Relaxed crystal structures

PbCuAsS3 (Pmn21), relaxed in r2SCAN:
{"group": "Pmn2_1", "cell": {"a": 7.611, "b": 8.148, "c": 8.961}, "sites": [["Pb", "2a", 0, 0.0483, 0], ["Pb", "2a", 0, 0.4189, 0.3081], ["Cu", "4b", 0.239, 0.226, 0.7304], ["As", "2a", 0, -0.0002, 0.4668], ["As", "2a", 0, 0.5671, 0.8815], ["S", "2a", 0, 0.2472, 0.5828], ["S", "2a", 0, 0.7177, 0.0999], ["S", "4b", 0.2249, 0.0467, 0.304], ["S", "4b", 0.2279, 0.3953, 0.9372]]}

KBiCu2S3 (P-1), relaxed in r2SCAN:
{"group": "P-1", "cell": {"a": 6.469, "b": 9.231, "c": 10.506, "alpha": 89.94, "beta": 90.67, "gamma": 90.91}, "sites": [["K", "2i", 0.1971, 0.4237, 0.1351], ["K", "2i", 0.298, 0.5663, 0.6255], ["Bi", "2i", 0.0328, 0.8164, 0.3519], ["Bi", "2i", 0.4678, 0.96, 0.8476], ["Cu", "2i", 0.0081, 0.8704, 0.6731], ["Cu", "2i", 0.0773, 0.8383, 0.0418], ["Cu", "2i", 0.4226, 0.1613, 0.5338], ["Cu", "2i", 0.4769, 0.2786, 0.8649], ["S", "2i", 0.1282, 0.0687, 0.1382], ["S", "2i", 0.1344, 0.3163, 0.8423], ["S", "2i", 0.1569, 0.2967, 0.4477], ["S", "2i", 0.3394, 0.9273, 0.6158], ["S", "2i", 0.3463, 0.714, 0.9484], ["S", "2i", 0.385, 0.6874, 0.3298]]}

BiCu3S3 (P212121), relaxed in r2SCAN:
{"group": "P2_12_12_1", "cell": {"a": 6.657, "b": 7.724, "c": 10.463}, "sites": [["Cu", "4a", 0.0252, 0.0596, 0.0421], ["Cu", "4a", 0.0629, 0.6745, 0.096], ["Cu", "4a", 0.1276, 0.8641, 0.4146], ["Bi", "4a", 0.1224, 0.6956, 0.763], ["S", "4a", 0.0938, 0.3087, 0.9272], ["S", "4a", 0.1031, 0.3276, 0.559], ["S", "4a", 0.1187, 0.0515, 0.2491]]}

Tl3Cu3Ta2S8 (C2), relaxed in HSEsol:
{"group": "C2", "cell": {"a": 19.618, "b": 5.511, "c": 7.297, "beta": 95.91}, "sites": [["Tl", "2a", 0, 0, 0], ["Tl", "4c", 0.19, 0.5541, 0.2138], ["Cu", "2b", 0, 0.7596, 0.5], ["Cu", "4c", 0.1243, 0.2579, 0.6763], ["Ta", "4c", 0.1293, 0.7577, 0.69], ["S", "4c", 0.0385, 0.5241, 0.7536], ["S", "4c", 0.0946, 0.9869, 0.4367], ["S", "4c", 0.1608, 0.0151, 0.9271], ["S", "4c", 0.2159, 0.5091, 0.6306]]}

LiBaScS3 (Cmcm), relaxed in r2SCAN:
{"group": "Cmcm", "cell": {"a": 3.965, "b": 13.386, "c": 9.836}, "sites": [["Ba", "4c", 0, 0.2558, 0.25], ["Li", "4c", 0, 0.5298, 0.25], ["Sc", "4a", 0, 0, 0], ["S", "4c", 0, 0.9384, 0.25], ["S", "8f", 0, 0.3741, 0.5519]]}
